Relaxed structures from a DFT study of Al(NMe2)3 adsorbed on bare CoSi2(111), ending in a Si-Co-Si trilayer

They can include metastable forms and reference structures, such as a clean host or a free molecule. Learned potentials proposed many of the starting structures, and made any amorphous part.

A slab (AlC6Co27H18N3Si54), relaxed in r2SCAN+rVV10 with the first 27 atoms held:
109
Lattice="11.2586 0 0 -5.6293 9.7502 0 0 0 32" pbc="T T F"
Si 0 0 5
Si 3.753 0 5
Si 7.506 0 5
Si -1.876 3.25 5
Si 1.876 3.25 5
Si 5.629 3.25 5
Si -3.753 6.5 5
Si 0 6.5 5
Si 3.753 6.5 5
Co 0 2.167 5.766
Co 3.753 2.167 5.766
Co 7.506 2.167 5.766
Co -1.876 5.417 5.766
Co 1.876 5.417 5.766
Co 5.629 5.417 5.766
Co -3.753 8.667 5.766
Co 0 8.667 5.766
Co 3.753 8.667 5.766
Si 1.876 1.083 6.532
Si 5.629 1.083 6.532
Si 9.382 1.083 6.532
Si 0 4.333 6.532
Si 3.753 4.333 6.532
Si 7.506 4.333 6.532
Si -1.876 7.583 6.532
Si 1.876 7.583 6.532
Si 5.629 7.583 6.532
Si 0.005 2.173 8.036
Si 3.754 2.174 8.04
Si 7.518 2.159 8.041
Si 1.885 5.411 8.034
Si 5.623 5.411 8.04
Si -3.754 8.668 8.047
Si 3.75 8.659 8.036
Si -1.863 5.407 8.053
Si 0.014 8.661 8.053
Co 1.876 1.092 8.832
Co 5.64 1.084 8.847
Co 9.394 1.077 8.826
Co 0.011 4.333 8.843
Co 3.758 4.33 8.85
Co 7.511 4.323 8.847
Co 1.882 7.574 8.842
Co 5.622 7.58 8.832
Co -1.866 7.577 8.869
Si 3.758 0.008 9.553
Si -1.863 3.246 9.587
Si 5.629 3.25 9.633
Si 1.883 3.252 9.64
Si 0.011 6.494 9.639
Si 3.754 6.493 9.638
Si 7.501 6.491 9.551
Si -5.624 9.748 9.61
Si 1.886 9.741 9.586
Si 1.88 1.096 11.113
Si 9.394 1.077 11.11
Si 0.022 4.327 11.138
Si 3.768 4.324 11.134
Si 1.892 7.568 11.137
Si 5.621 7.574 11.113
Si 5.646 1.088 11.153
Si 7.511 4.315 11.154
Si -1.813 7.548 11.206
Co -3.737 6.491 11.821
Co -1.862 9.742 11.825
Co 0 0 11.904
Co 1.885 3.245 11.947
Co 5.64 3.243 11.94
Co -1.857 3.251 11.866
Co 3.76 6.494 11.943
Co 1.885 9.734 11.865
Co 0.048 6.474 11.981
Si -3.764 8.674 12.431
Si 0.011 2.152 12.536
Si 3.751 2.159 12.548
Si 7.53 2.152 12.528
Si 5.634 5.422 12.543
Si 3.771 8.664 12.534
Si -1.884 5.405 12.643
Si 1.902 5.399 12.572
Si 0.004 8.683 12.643
Al 0.002 6.495 14.4
N -0.078 8.502 14.543
N -1.775 5.565 14.552
H -3.206 7.127 14.72
H -2.14 8.972 14.733
H -0.651 3.776 14.829
H 2.035 8.395 14.803
H 8.856 3.595 15.037
H 6.964 0.25 15.064
H 2.715 5.249 15.072
H 7.445 5.529 15.135
H 4.581 0.524 15.19
C -1.549 4.253 15.219
C -2.946 6.191 15.207
C 1.179 8.929 15.215
C -1.196 9.19 15.226
N 0.909 5.973 15.877
C 2.252 5.468 16.036
H -1.423 4.415 16.291
H -2.724 6.37 16.262
H 1.107 8.706 16.281
H -1.236 8.87 16.271
H 2.265 4.539 16.626
H 2.903 6.193 16.555
H -0.688 6.654 17.077
C 0.32 6.237 17.169
H 0.24 5.324 17.783
H 0.914 6.956 17.761

A slab (AlC6Co27H18N3Si54), relaxed in r2SCAN+rVV10 with the first 27 atoms held:
109
Lattice="11.2586 0 0 -5.6293 9.7502 0 0 0 32" pbc="T T F"
Si 0 0 5
Si 3.753 0 5
Si 7.506 0 5
Si -1.876 3.25 5
Si 1.876 3.25 5
Si 5.629 3.25 5
Si -3.753 6.5 5
Si 0 6.5 5
Si 3.753 6.5 5
Co 0 2.167 5.766
Co 3.753 2.167 5.766
Co 7.506 2.167 5.766
Co -1.876 5.417 5.766
Co 1.876 5.417 5.766
Co 5.629 5.417 5.766
Co -3.753 8.667 5.766
Co 0 8.667 5.766
Co 3.753 8.667 5.766
Si 1.876 1.083 6.532
Si 5.629 1.083 6.532
Si 9.382 1.083 6.532
Si 0 4.333 6.532
Si 3.753 4.333 6.532
Si 7.506 4.333 6.532
Si -1.876 7.583 6.532
Si 1.876 7.583 6.532
Si 5.629 7.583 6.532
Si 0.006 2.163 8.04
Si 3.752 2.163 8.04
Si 7.51 2.171 8.044
Si -1.878 5.411 8.044
Si 1.879 5.4 8.048
Si 5.638 5.412 8.045
Si -3.75 8.669 8.04
Si -0.008 8.671 8.048
Si 3.768 8.672 8.048
Co 1.88 1.081 8.823
Co 5.628 1.083 8.843
Co 9.393 1.083 8.844
Co 0.005 4.324 8.844
Co 3.756 4.325 8.845
Co 7.51 4.33 8.847
Co -1.877 7.584 8.843
Co 1.881 7.581 8.822
Co 5.638 7.585 8.845
Si 0.008 -0.001 9.606
Si 3.754 -0.001 9.603
Si 7.51 0.003 9.567
Si -1.873 3.248 9.629
Si 1.881 3.243 9.606
Si 5.635 3.248 9.628
Si -3.748 6.496 9.628
Si -0.001 6.494 9.567
Si 3.762 6.494 9.568
Si 1.884 1.079 11.103
Si 5.636 1.076 11.145
Si 9.39 1.076 11.145
Si 0.01 4.328 11.145
Si 3.758 4.329 11.146
Si 7.514 4.328 11.129
Si -1.867 7.58 11.145
Si 1.884 7.579 11.105
Si 5.636 7.581 11.146
Co 0.022 0.006 11.894
Co 3.743 0.005 11.89
Co -1.86 3.24 11.925
Co 1.883 3.227 11.894
Co 5.625 3.24 11.924
Co -3.746 6.508 11.924
Co 0.043 6.516 11.862
Co 3.723 6.518 11.864
Co 1.882 9.704 11.862
Si 7.51 2.166 12.503
Si -1.874 5.412 12.503
Si 5.636 5.412 12.503
Si 0.013 2.159 12.554
Si 3.748 2.158 12.554
Si 1.882 5.341 12.606
Si -3.748 8.675 12.554
Si -0.058 8.698 12.605
Si 3.82 8.701 12.606
Al 1.882 7.58 13.888
N 1.884 5.657 14.508
N 0.215 8.54 14.507
N 3.546 8.544 14.508
H 6.55 0.79 14.629
H 8.427 0.777 14.639
H -0.202 5.27 14.63
H 3.975 5.312 14.639
H -1.13 6.901 14.638
H 4.925 6.932 14.631
C 5.905 0.11 15.177
C 9.094 0.113 15.178
H 4.902 0.547 15.186
H 10.087 0.572 15.176
H 0.833 3.965 15.189
H 2.967 3.978 15.176
C 0.709 5.051 15.178
C 3.066 5.067 15.179
C -0.888 7.811 15.177
C 4.659 7.831 15.178
H -1.781 8.442 15.173
H 5.538 8.481 15.188
H 0.63 5.414 16.206
H 3.131 5.42 16.211
H -0.616 7.58 16.21
H 4.385 7.581 16.207
H 0.629 9.748 16.205
H 3.127 9.743 16.211

A slab (AlC6Co27H18N3Si54), relaxed in r2SCAN+rVV10 with the first 27 atoms held:
109
Lattice="11.2586 0 0 -5.6293 9.7502 0 0 0 32" pbc="T T F"
Si 0 0 5
Si 3.753 0 5
Si 7.506 0 5
Si -1.876 3.25 5
Si 1.876 3.25 5
Si 5.629 3.25 5
Si -3.753 6.5 5
Si 0 6.5 5
Si 3.753 6.5 5
Co 0 2.167 5.766
Co 3.753 2.167 5.766
Co 7.506 2.167 5.766
Co -1.876 5.417 5.766
Co 1.876 5.417 5.766
Co 5.629 5.417 5.766
Co -3.753 8.667 5.766
Co 0 8.667 5.766
Co 3.753 8.667 5.766
Si 1.876 1.083 6.532
Si 5.629 1.083 6.532
Si 9.382 1.083 6.532
Si 0 4.333 6.532
Si 3.753 4.333 6.532
Si 7.506 4.333 6.532
Si -1.876 7.583 6.532
Si 1.876 7.583 6.532
Si 5.629 7.583 6.532
Si 0.001 2.146 8.043
Si 3.776 2.159 8.044
Si 7.503 2.152 8.041
Si -1.877 5.426 8.038
Si 1.889 5.429 8.03
Si 5.636 5.441 8.035
Si -3.74 8.648 8.049
Si 3.731 8.648 8.041
Si 0.008 8.656 8.038
Co 5.64 1.067 8.849
Co 0 4.34 8.823
Co 3.779 4.347 8.828
Co 7.504 4.337 8.828
Co 5.621 7.598 8.835
Co 1.891 1.069 8.858
Co 9.381 1.062 8.851
Co -1.855 7.568 8.872
Co 1.861 7.565 8.869
Si -1.875 3.249 9.507
Si 1.887 3.26 9.479
Si 0.003 0.003 9.638
Si 5.638 3.236 9.61
Si 3.756 6.511 9.644
Si 7.501 6.503 9.582
Si -1.857 9.73 9.641
Si -0.001 6.485 9.687
Si 1.879 9.727 9.652
Si 5.648 1.05 11.131
Si 0.027 4.292 11.106
Si 3.823 4.356 11.11
Si 7.488 4.352 11.129
Si 5.603 7.622 11.123
Si 1.905 1.035 11.172
Si 9.378 1.051 11.158
Si -1.838 7.535 11.186
Si 1.861 7.543 11.165
Co 1.953 3.231 11.714
Co 9.374 3.257 11.761
Co 7.466 6.524 11.848
Co 5.653 3.246 11.91
Co -1.845 9.702 11.944
Co 0 0.042 11.95
Co 3.764 6.508 11.95
Co 1.879 9.703 11.96
Co -0.007 6.377 12.064
Si 3.797 2.137 12.482
Si 7.513 2.141 12.482
Si 1.934 5.36 12.514
Si 0.044 2.252 12.565
Si -2.001 5.414 12.625
Si 5.628 5.419 12.568
Si 0.021 8.607 12.601
Si -3.769 8.669 12.559
Si 3.777 8.666 12.616
Al 0.007 4.896 14.318
N 0.12 2.844 14.382
N -1.949 5.345 14.51
H 9.391 2.102 14.589
H 2.216 3.126 14.687
H 8.122 3.591 14.657
H -1.254 7.352 14.713
H 1.657 1.442 14.839
H 1.93 7.045 14.861
C 1.412 2.489 15.047
H -2.988 7.12 15.017
C -0.925 2.089 15.132
H 7.306 5.081 15.114
H 10.648 1.046 15.227
C 8.257 4.542 15.163
C -1.994 6.685 15.154
N 0.818 5.529 15.8
C 1.693 6.677 15.861
H -1.065 2.511 16.129
H 1.307 2.626 16.125
H 8.513 4.374 16.213
H -1.78 6.574 16.219
H 2.645 6.437 16.359
H 1.231 7.506 16.421
H -0.228 4.234 17.093
C 0.499 5.051 17.124
H 1.389 4.678 17.658
H 0.067 5.847 17.753

A slab (AlC6Co27H18N3Si54), relaxed in rev-vdW-DF2 with the first 27 atoms held:
109
Lattice="11.3464 0 0 -5.6732 9.8263 0 0 0 32.2496" pbc="T T F"
Si 0 0 5.039
Si 3.782 0 5.039
Si 7.564 0 5.039
Si -1.891 3.275 5.039
Si 1.891 3.275 5.039
Si 5.673 3.275 5.039
Si -3.782 6.551 5.039
Si 0 6.551 5.039
Si 3.782 6.551 5.039
Co 0 2.184 5.811
Co 3.782 2.184 5.811
Co 7.565 2.184 5.811
Co -1.891 5.459 5.811
Co 1.891 5.459 5.811
Co 5.673 5.459 5.811
Co -3.782 8.735 5.811
Co 0 8.735 5.811
Co 3.782 8.735 5.811
Si 1.891 1.091 6.583
Si 5.673 1.091 6.583
Si 9.455 1.091 6.583
Si 0 4.367 6.583
Si 3.782 4.367 6.583
Si 7.564 4.367 6.583
Si -1.891 7.642 6.583
Si 1.891 7.642 6.583
Si 5.673 7.642 6.583
Si 0.005 2.191 8.098
Si 3.782 2.192 8.103
Si 7.579 2.175 8.102
Si -1.878 5.449 8.116
Si 1.9 5.454 8.096
Si 5.666 5.456 8.103
Si -3.783 8.737 8.111
Si 0.015 8.73 8.117
Si 3.777 8.728 8.098
Co 1.889 1.101 8.904
Co 5.684 1.095 8.916
Co 9.469 1.085 8.897
Co 0.013 4.368 8.915
Co 3.788 4.365 8.923
Co 7.568 4.356 8.915
Co -1.878 7.636 8.938
Co 1.896 7.632 8.915
Co 5.663 7.642 8.903
Si 3.787 0.008 9.64
Si 7.559 6.543 9.631
Si -1.878 3.272 9.671
Si 1.898 3.277 9.725
Si 5.673 3.276 9.719
Si 0.011 6.544 9.728
Si 3.784 6.545 9.724
Si -5.668 9.825 9.7
Si 1.902 9.819 9.667
Si 1.897 1.104 11.208
Si 5.689 1.104 11.239
Si 9.465 1.09 11.204
Si 7.563 4.349 11.239
Si 0.023 4.362 11.23
Si 3.8 4.358 11.227
Si 1.904 7.627 11.232
Si 5.664 7.636 11.206
Si -1.831 7.61 11.292
Co -3.769 6.543 11.916
Co -1.872 9.818 11.929
Co -0.001 0.004 12.011
Co -1.874 3.285 11.967
Co 1.902 3.273 12.046
Co 5.682 3.272 12.046
Co 3.789 6.547 12.045
Co 1.895 9.811 11.961
Co 0.041 6.525 12.094
Si -3.791 8.743 12.571
Si 0.009 2.175 12.672
Si 3.78 2.175 12.689
Si 7.587 2.172 12.666
Si 1.918 5.444 12.698
Si 5.68 5.468 12.684
Si 3.798 8.735 12.666
Si -1.913 5.453 12.76
Si 0.004 8.753 12.763
Al 0.003 6.536 14.53
N -1.8 5.622 14.687
N -0.055 8.56 14.686
H -3.191 7.233 14.846
H 2.07 8.427 14.916
H -2.118 9.067 14.877
H -0.716 3.796 14.951
H 7.062 0.231 15.17
H 8.866 3.662 15.188
H 2.599 5.04 15.17
H 4.678 0.542 15.312
H 7.496 5.644 15.275
C -2.955 6.285 15.342
C 1.22 8.98 15.337
C -1.6 4.304 15.356
C -1.161 9.279 15.366
N 0.909 5.99 16.014
C 2.17 5.297 16.15
H -1.454 4.462 16.435
H -2.725 6.466 16.405
H 1.165 8.772 16.416
H -1.205 8.977 16.425
H 2.056 4.349 16.719
H 2.924 5.912 16.689
H -0.602 6.841 17.235
C 0.358 6.305 17.316
H 0.174 5.392 17.924
H 1.04 6.947 17.917

A slab (AlC6Co27H18N3Si54), relaxed in vdW-DF2 with the first 27 atoms held:
109
Lattice="11.6053 0 0 -5.8027 10.0505 0 0 0 32.9856" pbc="T T F"
Si 0 0 5.154
Si 3.869 0 5.154
Si 7.737 0 5.154
Si -1.934 3.35 5.154
Si 1.934 3.35 5.154
Si 5.802 3.35 5.154
Si -3.869 6.7 5.154
Si 0 6.7 5.154
Si 3.869 6.7 5.154
Co 0 2.234 5.944
Co 3.869 2.234 5.944
Co 7.737 2.234 5.944
Co -1.934 5.584 5.944
Co 1.934 5.584 5.944
Co 5.802 5.584 5.944
Co -3.869 8.934 5.944
Co 0 8.934 5.944
Co 3.869 8.934 5.944
Si 1.934 1.116 6.733
Si 5.802 1.116 6.733
Si 9.671 1.116 6.733
Si 0 4.466 6.733
Si 3.869 4.466 6.733
Si 7.737 4.466 6.733
Si -1.934 7.817 6.733
Si 1.934 7.817 6.733
Si 5.802 7.817 6.733
Si 0.003 2.244 8.278
Si 3.871 2.237 8.284
Si 7.761 2.218 8.282
Si -1.92 5.566 8.302
Si 1.948 5.574 8.272
Si 5.799 5.577 8.284
Si -3.866 8.931 8.298
Si 0.021 8.928 8.302
Si 3.858 8.924 8.278
Co 1.929 1.126 9.107
Co 5.822 1.119 9.118
Co 9.689 1.105 9.103
Co 7.743 4.447 9.119
Co 0.017 4.471 9.124
Co 3.877 4.459 9.129
Co 1.937 7.798 9.124
Co 5.79 7.815 9.107
Co -1.917 7.806 9.157
Si 3.876 0.015 9.843
Si 7.726 6.684 9.839
Si -1.918 3.341 9.901
Si 5.806 3.346 9.947
Si -5.797 10.046 9.929
Si 1.948 10.039 9.901
Si 1.943 3.348 9.958
Si 0.011 6.692 9.99
Si 3.872 6.691 9.956
Si 1.948 1.12 11.473
Si 5.828 1.135 11.503
Si 9.679 1.11 11.472
Si 3.901 4.445 11.489
Si 7.731 4.43 11.504
Si 0.042 4.455 11.494
Si 1.961 7.782 11.494
Si 5.804 7.8 11.473
Si -1.851 7.767 11.589
Co -1.908 3.364 12.244
Co -3.838 6.679 12.174
Co -1.903 10.03 12.18
Co 1.933 10.017 12.244
Co 1.957 3.337 12.325
Co 5.818 3.338 12.32
Co 3.886 6.682 12.322
Co 5.803 10.048 12.284
Co 0.058 6.663 12.425
Si -3.882 8.939 12.869
Si 0.015 2.216 12.984
Si 3.873 2.217 13.003
Si 7.768 2.212 12.986
Si 1.97 5.557 13.007
Si 5.816 5.584 12.999
Si 3.889 8.925 12.982
Si -1.944 5.574 13.077
Si 0.002 8.944 13.08
Al -0.003 6.689 14.913
N -1.824 5.754 15.057
N -0.089 8.74 15.051
H -3.232 7.364 15.226
H -2.176 9.191 15.239
H -0.771 3.899 15.347
H 2.047 8.713 15.327
H 7.096 0.245 15.58
H 9.078 3.789 15.561
H 2.686 5.354 15.591
H 7.719 5.782 15.644
H 4.697 0.468 15.686
C -1.646 4.412 15.737
C -3.002 6.422 15.715
C 1.175 9.22 15.734
C -1.239 9.433 15.731
N 0.905 6.159 16.415
C 2.242 5.579 16.561
H -1.515 4.566 16.809
H -2.78 6.602 16.771
H 1.11 9.007 16.802
H -1.284 9.125 16.78
H 2.212 4.641 17.139
H 2.929 6.264 17.089
C 0.329 6.437 17.736
H -0.663 6.893 17.655
H 0.219 5.52 18.338
H 0.958 7.128 18.325
